Relaxed structures: amorphous Hf65Y35 oxynitride with 42% N

A learned potential made each cell by melting and quenching, and DFT then relaxed it at 0 K.

A cell of the glass, with its volume free (Hf27N26O36Y14), relaxed in r2SCAN+rVV10:
103
Lattice="11.177 0 0 0 11.177 0 0 0 11.177" pbc="T T T"
O 3.999 2.1 0.035
Hf 1.971 1.898 0.112
N 4.088 6.164 0.074
Hf 6.355 6.568 0.082
N 10.674 8.464 0.238
O 5.429 8.618 0.436
O 7.14 10.594 0.385
O 0.131 2.653 0.528
N 8.215 5.3 0.514
O 2.274 9.266 0.74
Hf 9.1 9.531 0.902
N 9.952 0.278 1.226
O 2.872 3.881 1.324
Hf 8.103 1.249 1.592
N 4.654 0.098 1.753
O 6.334 2.242 1.78
Y 0.526 4.74 1.779
Hf 6.998 4.347 1.876
N 6.028 6.206 2.072
Hf 4.248 2.126 2.212
Hf 3.894 5.576 2.151
Y 0.41 7.875 2.168
Hf 5.895 9.73 2.151
N 2.019 1.246 2.296
O 2.055 6.385 2.268
Hf 2.819 10.395 2.399
Hf 10.982 1.543 2.529
N 9.181 2.671 2.489
O 9.482 8.79 2.68
O 7.488 10.911 2.841
O 4.195 8.954 2.897
O 4.983 3.945 2.966
N 10.653 6.111 3.353
O 0.538 3.288 3.508
O 1.336 9.256 3.488
N 7.322 4.703 3.978
O 4.14 6.32 4.012
O 6.77 8.421 4.028
N 4.152 1.882 4.277
Hf 8.826 3.47 4.334
Hf 6.12 6.357 4.344
O 10.671 0.809 4.469
Hf 2.112 2.348 4.481
Y 9.195 7.521 4.496
Y 3.139 8.074 4.579
O 2.952 10.636 4.711
Y 8.28 0.063 4.81
Hf 5.702 3.27 4.914
O 2.488 4.162 5.097
N 7.512 2.202 5.198
Y 0.453 5.173 5.163
Y 0.813 10.24 5.455
O 9.545 9.475 5.72
Hf 4.323 0.461 5.844
N 6.19 10.883 5.837
N 9.99 3.902 5.943
O 5.295 4.942 5.919
N 7.389 6.858 6.067
Hf 6.543 8.849 6.102
O 10.421 6.722 6.312
N 4.704 8.113 6.319
N 1.708 1.783 6.402
N 1.83 8.297 6.39
Y 10.497 1.918 6.666
O 4.939 2.265 6.735
O 8.853 0.514 7.143
Y 3.107 3.846 7.203
Y 8.746 5.334 7.159
Y 6.929 1.522 7.476
N 1.256 5.217 7.714
Y 5.651 6.317 7.725
Hf 0.751 7.208 7.681
Hf 3.395 8.924 7.74
N 0.323 10.664 7.732
O 3.354 10.952 7.654
Hf 9.541 9.858 7.77
O 7.457 3.572 8.034
O 7.548 9.125 8.011
Hf 1.724 0.884 8.314
O 4.304 4.903 8.633
O 10.418 8.162 8.717
O 10.871 2.277 8.799
O 6.061 0.101 9.096
O 9.666 4.842 9.127
N 4.876 8.325 9.147
N 2.048 8.224 9.233
Hf 0.492 4.218 9.295
O 7.234 6.093 9.251
N 2.275 2.966 9.426
Hf 6.539 9.424 9.763
O 9.62 10.492 9.827
Hf 7.814 4.004 9.999
Hf 0.564 9.474 10.03
N 1.174 0.322 10.325
Hf 10.138 1.183 10.433
Y 9.562 6.677 10.447
Hf 3.989 4.212 10.461
N 8.239 2.026 10.703
Hf 3.536 8.045 10.772
Y 5.907 1.269 10.865
O 0.392 5.485 10.858
O 7.857 8.15 10.947
N 5.954 4.05 10.958

A cell of the glass, with its volume free (Hf27N26O36Y14), relaxed in r2SCAN+rVV10:
103
Lattice="11.1734 0 0 0 11.1734 0 0 0 11.1734" pbc="T T T"
O 11.014 2.578 0.275
O 7.637 5.762 0.34
O 6.639 8.483 0.365
Y 8.79 7.883 0.487
N 4.605 11.029 0.527
N 2.02 5.145 0.572
Hf 1.82 7.2 0.637
Y 9.31 1.384 0.732
O 5.531 2.39 0.739
O 4.132 7.069 0.95
N 11.16 7.873 1.226
O 2.607 9.024 1.28
Hf 6.434 10.164 1.281
O 7.98 2.972 1.416
Hf 3.61 1.516 1.542
Y 0.657 10.085 1.55
Y 4.112 5.1 1.964
O 10.695 5.185 2.05
Y 8.557 4.949 2.272
N 8.241 9.701 2.301
O 2.285 0.272 2.419
N 10.59 0.627 2.421
Hf 3.94 8.232 2.643
O 6.224 4.511 2.685
O 8.59 7.139 2.669
N 2.663 3.11 2.793
O 2.475 6.514 3.02
Hf 6.533 2.413 3.13
N 5.471 9.511 3.096
N 4.826 1.357 3.24
Hf 10.573 7.41 3.152
Hf 1.191 4.71 3.427
Hf 1.01 1.398 3.608
O 5.138 6.716 3.627
Hf 9.414 10.621 3.701
Hf 7.195 8.415 3.793
N 11.025 9.255 3.838
O 0.07 3.124 3.967
N 7.847 1.148 4.06
O 3.026 9.008 4.322
Hf 4.175 10.88 4.32
O 8.322 4.312 4.414
N 11.013 6.046 4.643
Hf 3.683 2.854 4.742
Hf 6.375 5.35 4.655
O 5.748 3.29 4.904
Y 9.412 2.481 5.011
N 2.582 1.04 5.079
N 2.455 4.525 5.139
O 10.887 0.672 5.21
N 7.768 6.79 5.208
N 8.067 9.615 5.192
Y 3.38 6.59 5.257
Y 1.223 9.277 5.683
Hf 9.455 5.584 5.819
Hf 7.194 0.16 5.944
N 5.09 0.172 6.049
O 5.079 5.514 6.13
N 5.552 8.265 6.283
O 10.292 3.791 6.699
O 1.908 7.396 6.73
Hf 7.464 8.195 6.833
N 8.657 1.319 6.856
O 3.688 2.833 6.993
Y 1.316 3.712 7.075
Hf 3.112 0.863 7.154
O 2.845 9.993 7.159
Hf 10.634 0.536 7.291
O 7.876 4.487 7.328
O 10.878 9.756 7.349
O 9.495 6.83 7.445
Hf 4.984 9.681 7.555
Y 5.451 4.104 7.684
N 1.216 1.435 7.802
N 7.069 10.166 7.813
Hf 8.522 2.75 8.353
Hf 2.952 7.268 8.447
O 3.667 5.41 8.71
O 4.265 0.312 8.883
O 7.366 7.534 8.858
Y 10.832 8.114 8.865
Hf 8.364 5.817 8.951
N 6.641 2.545 9.198
N 4.381 8.464 9.167
N 9.871 1.117 9.288
N 1.124 3.85 9.293
O 6.431 5.194 9.323
Hf 8.378 10.743 9.309
Hf 0.85 1.745 9.929
N 1.662 7.796 9.853
O 8.906 3.988 9.95
O 9.91 6.52 10.099
O 9.501 9.338 10.095
Hf 2.902 4.203 10.247
Hf 5.575 1.059 10.295
Y 5.61 6.965 10.388
Y 3.121 9.982 10.359
O 1.209 11.058 10.718
O 2.902 2.223 10.791
N 7.372 0.2 10.927
Hf 6.734 3.892 10.951
Y 10.979 4.693 10.982
O 4.832 4.688 11.126

A cell of the glass, with its volume free (Hf25N25O35Y15), relaxed in r2SCAN+rVV10:
100
Lattice="11.0939 0 0 0 11.0939 0 0 0 11.0939" pbc="T T T"
Hf 4.457 9.789 0.213
Y 3.909 2.023 0.294
Hf 8.968 3.559 0.297
Hf 0.997 3.692 0.348
Hf 2.946 6.915 0.276
O 9.756 9.001 0.319
Y 10.55 6.625 0.388
N 5.08 7.587 0.365
Y 5.705 4.894 0.508
Y 1.164 9.905 0.467
O 7.912 5.396 0.749
O 3.457 5.072 0.936
Y 7.07 0.832 1.059
O 4.952 0.166 1.518
N 5.604 2.845 1.482
N 10.539 4.426 1.485
N 2.233 2.566 1.597
N 3.036 8.825 1.553
O 1.456 6.407 1.858
O 8.251 2.724 2.105
O 7.405 8.015 2.202
O 9.841 6.965 2.387
Hf 9.281 8.979 2.487
O 0.333 9.291 2.496
Hf 5.271 7.685 2.584
N 8.503 10.996 2.611
N 5.708 5.736 2.743
Y 7.976 5.822 2.922
Hf 3.555 5.069 3.014
O 0.332 0.754 3.149
Hf 9.655 1.758 3.221
Hf 1.867 7.947 3.159
Hf 1.616 2.404 3.432
Hf 6.109 2.917 3.39
Hf 0.068 5.221 3.404
Y 4.123 10.935 3.516
N 3.584 7.002 3.847
N 1.913 4.397 4.032
N 10.728 3.253 4.174
O 4.508 3.737 4.187
N 5.581 9.074 4.191
N 5.809 1.09 4.314
Hf 0.265 10.253 4.407
O 0.63 6.973 4.537
N 9.661 8.995 4.534
Hf 7.525 11.081 4.507
O 7.225 4.184 4.569
O 9.506 5.655 4.592
O 2.823 1.374 4.678
N 2.187 9.485 4.767
N 8.903 1.386 5.066
Hf 3.789 8.329 5.57
Y 9.011 3.75 5.706
Hf 10.094 7.328 5.76
Y 5.415 4.845 5.883
Hf 6.636 8.653 5.969
Y 1.751 3.397 6.169
O 0.012 10.744 6.327
O 5.127 6.915 6.414
O 8.083 7.231 6.394
N 7.698 10.334 6.415
Y 4.332 1.179 6.604
N 4.988 9.528 6.845
Hf 9.402 0.705 7.04
N 3.937 3.408 6.971
O 9.749 5.458 7.198
O 2.611 8.059 7.348
Hf 1.442 9.789 7.419
N 0.171 2.06 7.529
O 6.917 4.678 7.478
O 8.602 2.481 7.605
N 11.005 8.143 7.598
O 2.523 0.443 7.701
N 1.5 4.89 7.651
O 5.955 1.351 8.116
Hf 8.136 6.168 8.186
Hf 1.395 6.652 8.522
Y 4.647 7.767 8.516
Y 6.529 10.423 8.533
Y 10.552 3.901 8.584
O 8.864 10.563 8.703
Hf 6.894 3.012 8.822
Hf 3.464 4.224 8.785
O 6.838 7.768 8.782
Hf 1.16 1.291 9.084
Hf 10.07 9.111 9.243
N 0.599 10.374 9.272
N 3.255 6.264 9.422
O 4.467 9.71 9.375
O 8.522 4.466 9.526
O 9.196 7.178 9.701
O 2.389 2.851 9.831
N 5.195 3.73 9.767
O 0.596 5.299 10.109
O 7.691 2.139 10.506
N 10.757 2.519 10.498
O 1.197 7.858 10.525
O 6.631 10.08 10.879
O 2.831 0.062 10.975
Y 7.367 8.002 11.003

A cell of the glass, with its volume free (Hf27N26O36Y14), relaxed in r2SCAN+rVV10:
103
Lattice="11.2006 0 0 0 11.2006 0 0 0 11.2006" pbc="T T T"
O 6.062 10.127 0.128
Y 3.733 2.683 0.325
Y 6.704 1.052 0.379
N 3.362 8.638 0.454
N 9.346 10.37 0.511
Hf 4.115 6.548 0.553
N 0.684 9.021 0.587
Y 0.552 5.014 0.885
Hf 9.967 8.044 0.878
O 3.539 0.453 1.012
Hf 6.495 4.411 1.008
N 0.3 0.908 1.524
O 5.536 2.615 1.587
O 2.193 3.497 1.587
Hf 4.535 9.984 1.613
O 7.863 2.913 1.821
O 2.522 6.328 1.969
O 7.844 5.51 2.129
O 5.244 5.786 2.154
Hf 1.589 8.225 2.241
O 11.073 6.881 2.288
Hf 10.092 10.79 2.339
O 5.87 0.145 2.603
N 10.873 3.842 2.703
Hf 1.129 2.318 2.8
N 8.409 8.53 2.778
O 5.503 8.801 3.042
N 8.417 0.55 3.077
Hf 8.925 4.136 3.094
O 3.052 9.456 3.186
Hf 6.642 1.879 3.329
N 0.145 9.387 3.269
Y 6.723 6.917 3.402
Y 3.498 5.151 3.653
Hf 7.258 9.953 3.75
O 2.473 1.23 4.069
O 1.879 3.642 4.313
O 9.554 5.69 4.335
Y 9.96 8.064 4.336
O 5.074 3.009 4.391
Hf 0.346 4.991 4.408
O 10.952 1.313 4.469
O 8.103 3.031 4.6
O 1.818 6.298 4.647
Y 1.466 10.537 4.559
O 4.613 6.752 4.776
Hf 4.22 8.817 4.886
O 6.728 0.828 5.107
Hf 8.948 0.878 5.077
N 8.912 9.999 5.211
O 7.026 5.628 5.329
Hf 4.029 1.465 5.416
N 6.392 8.782 5.486
N 2.266 8.699 5.698
O 3.899 10.692 5.818
Hf 0.875 2.237 6.03
Y 6.288 3.714 6.18
N 11.169 4.137 6.157
O 10.724 7.066 6.389
Y 9.143 5.172 6.497
Hf 6.024 7.021 6.52
Hf 1.538 7.046 6.589
N 0.851 11.099 6.709
N 2.754 2.218 6.774
Hf 7.903 9.457 7.023
O 8.809 0.713 7.101
O 5.258 1.962 7.147
Hf 2.309 9.865 7.449
O 7.931 3.469 7.634
O 5.427 5.225 7.596
N 7.79 7.297 7.648
N 4.262 7.827 7.577
O 11.054 2.182 7.816
O 2.246 5.521 7.756
Hf 10.57 0.168 8.043
Y 7.027 1.277 8.267
N 1.226 8.331 8.393
O 9.912 5.185 8.545
N 9.459 9.641 8.506
N 6.731 10.257 8.536
Hf 3.698 1.592 8.55
Hf 4.003 6.13 8.633
Y 10.124 7.501 8.64
Y 0.811 3.961 8.657
N 3.203 10.859 9.06
Hf 8.892 3.688 9.521
Y 4.915 9.333 9.48
Hf 7.218 6.578 9.606
O 2.55 2.761 9.657
O 0.217 0.447 9.857
O 5.31 1.707 9.939
N 8.411 1.583 10.096
N 5.346 7.087 10.127
Hf 8.179 9.803 10.14
Hf 1.532 7.757 10.327
O 2.674 6.058 10.374
N 7.508 4.747 10.481
N 10.706 3.42 10.619
N 8.464 7.839 10.566
N 11.058 6.748 10.685
Hf 10.281 1.46 11.094
Y 1.837 10.873 11.116
O 4.697 4.609 11.192

A cell of the glass, with its volume free (Hf26N26O34Y14), relaxed in r2SCAN+rVV10:
100
Lattice="11.1411 0 0 0 11.1411 0 0 0 11.1411" pbc="T T T"
N 3.372 0.873 0.195
Hf 7.042 9.541 0.211
Hf 8.963 1.242 0.471
O 2.843 3.679 0.5
O 4.958 5.652 0.58
Hf 5.418 1.264 0.969
O 0.202 3.442 1.215
O 2.303 6.168 1.211
N 10.207 7.372 1.306
Hf 3.232 10.181 1.387
O 8.746 10.331 1.392
Hf 6.932 6.012 1.47
N 6.877 7.969 1.535
Hf 10.494 9.387 1.517
N 0.953 10.759 1.528
O 5.279 10.331 1.577
Y 1.819 2.028 1.734
Hf 3.763 4.777 2.081
O 8.918 1.963 2.341
O 8.582 5.462 2.574
N 5.879 1.718 2.817
O 2.612 8.778 2.789
Y 10.109 3.838 2.945
O 5.605 5.119 2.918
O 2.856 0.45 3
Hf 1.667 6.949 2.952
O 3.137 3.142 3.16
Y 6.479 9.345 3.293
Hf 9.748 6.959 3.373
N 10.999 8.813 3.556
N 0.19 5.695 3.672
N 3.146 5.871 3.777
Hf 1.406 10.291 3.758
Hf 7.573 1.684 3.908
O 5.035 8.038 4.191
O 8.258 8.405 4.211
Y 4.331 1.309 4.373
O 0.285 2.8 4.567
O 8.757 3.094 4.701
Hf 5.117 6.062 4.657
Y 2.033 4.155 4.942
O 5.543 10.561 4.907
O 7.126 5.689 4.984
N 0.11 0.044 5.052
N 8.502 0.215 5.06
Hf 9.867 9.592 5.313
O 2.812 10.325 5.317
O 9.807 7.099 5.594
Hf 10.109 1.753 5.697
N 6.209 2.048 5.817
Hf 4.341 9.055 5.943
O 4.443 4.7 6.032
Hf 7.812 7.288 5.973
O 3.113 2.219 6.115
Y 7.605 3.989 6.328
O 5.66 7.336 6.479
Hf 6.836 0.028 6.561
Y 1.756 0.501 6.719
O 1.52 5.233 6.738
O 7.958 9.206 6.826
O 2.899 8.036 6.953
Y 10.613 5.602 7.096
O 10.794 9.231 7.137
Hf 4.749 2.909 7.225
N 9.683 3.53 7.361
O 10.886 1.058 7.467
O 8.195 6.063 7.539
Y 3.382 5.97 7.647
N 5.214 9.959 7.561
N 7.97 0.721 8.08
N 6.664 3.774 8.399
Y 6.398 8.171 8.52
Y 1.341 8.455 8.478
N 4.746 1.412 8.728
Y 9.449 10.219 8.659
N 2.119 10.685 8.653
N 3.908 4.086 8.791
Hf 10.503 2.313 8.981
O 4.976 6.615 9.154
Hf 4.11 10.593 9.244
Hf 6.932 1.857 9.326
Hf 8.534 4.67 9.26
N 10.382 5.76 9.458
O 2.167 6.586 9.494
O 1.24 2.891 9.554
Hf 5.556 4.789 9.895
N 8.165 8.755 9.857
Hf 3.295 2.549 9.974
N 8.754 2.805 10.188
O 5.395 9.181 10.193
N 10.421 0.645 10.269
N 10.995 9.032 10.29
Hf 9.609 7.382 10.515
Hf 1.059 10.708 10.517
N 7.509 5.709 10.632
Y 1.035 4.937 10.812
Y 3.724 7.338 10.837
N 2.808 9.317 10.777
O 5.388 2.965 10.941
N 7.054 0.611 11.04

A cell of the glass, with its volume free (Hf25N24O35Y14), relaxed in r2SCAN+rVV10:
98
Lattice="11.1521 0 0 0 11.1521 0 0 0 11.1521" pbc="T T T"
Hf 9.419 2.373 0.221
O 5.257 5.371 0.167
N 2.011 5.563 0.348
O 7.673 7.424 0.38
O 10.45 4.189 0.482
Hf 4.367 9.785 0.603
Hf 1.016 10.596 0.641
N 10.865 1.022 0.946
O 2.897 0.088 1.042
O 10.664 6.971 0.981
O 2.39 8.697 0.959
Hf 3.593 4.512 1.445
Hf 5.878 7.034 1.45
Y 6.342 1.86 1.655
O 10.985 9.709 2.029
Hf 0.512 5.348 2.053
O 8.528 1.913 2.173
N 5.037 8.8 2.268
Y 9.169 7.928 2.379
Hf 9.772 0.178 2.471
O 4.865 3.232 2.495
O 8.255 9.905 2.585
N 1.969 4.064 2.679
N 4.271 6.07 2.772
Hf 3.144 7.863 2.796
O 7.251 6.701 2.903
O 9.967 4.922 3.149
O 5.541 0.569 3.166
N 1.443 6.759 3.28
Y 6.429 9.889 3.793
O 2.811 0.954 3.871
Y 1.251 2.453 4.026
N 10.422 1.217 4.062
Y 8.948 3.026 4.148
Hf 4.533 2.048 4.254
Y 6.176 5.286 4.298
O 10.242 7.594 4.31
Hf 2.843 5.349 4.494
N 6.56 2.953 4.742
N 3.019 8.578 4.725
Hf 0.937 8.149 5.05
Hf 10.243 5.693 5.05
N 3.082 3.39 5.154
O 10.934 3.754 5.222
O 8.264 5.268 5.346
O 0.548 10.15 5.259
Y 2.751 10.67 5.39
N 7.972 11.004 5.501
N 6.399 8.44 5.648
N 4.479 5.897 5.687
O 1.272 6.083 5.749
Hf 10.148 0.319 5.86
N 4.879 0.785 5.998
Hf 6.949 1.606 6.223
O 8.952 2.179 6.35
Hf 4.726 7.774 6.412
O 9.121 8.053 6.715
Hf 7.738 9.525 6.809
O 0.306 1.306 7.078
O 10.277 5.575 7.134
N 0.908 8.281 7.229
O 3.711 9.598 7.192
Y 3.462 3.383 7.339
Y 7.929 6.305 7.306
Y 10.487 3.357 7.385
O 9.675 10.37 7.723
Hf 4.832 0.096 7.927
Hf 1.084 6.197 7.857
N 6.367 1.861 8.241
O 1.504 4.174 8.233
N 5.798 7.176 8.302
Hf 10.335 8.504 8.395
O 3.578 1.555 8.517
Hf 2.282 9.114 8.629
N 6.626 10.155 8.551
O 4.492 4.651 8.7
O 8.113 4.928 8.973
Y 10.858 0.535 9.137
N 2.585 7.207 9.124
O 8.55 7.739 9.131
N 11.028 6.701 9.429
O 10.417 2.692 9.505
Y 6.371 3.847 9.508
Hf 4.382 6.409 9.68
Hf 6.715 8.398 9.687
O 3.562 10.342 9.673
Hf 7.099 0.772 9.841
N 0.586 9.542 9.891
O 1.521 1.202 10.216
O 8.989 0.486 10.295
Y 1.186 3.548 10.412
Hf 3.479 1.203 10.554
Y 9.232 6.015 10.561
N 5.063 8.061 10.828
N 7.401 2.582 10.928
Hf 1.174 7.322 10.95
N 5.497 0.361 11.147
O 3.392 3.107 11.069
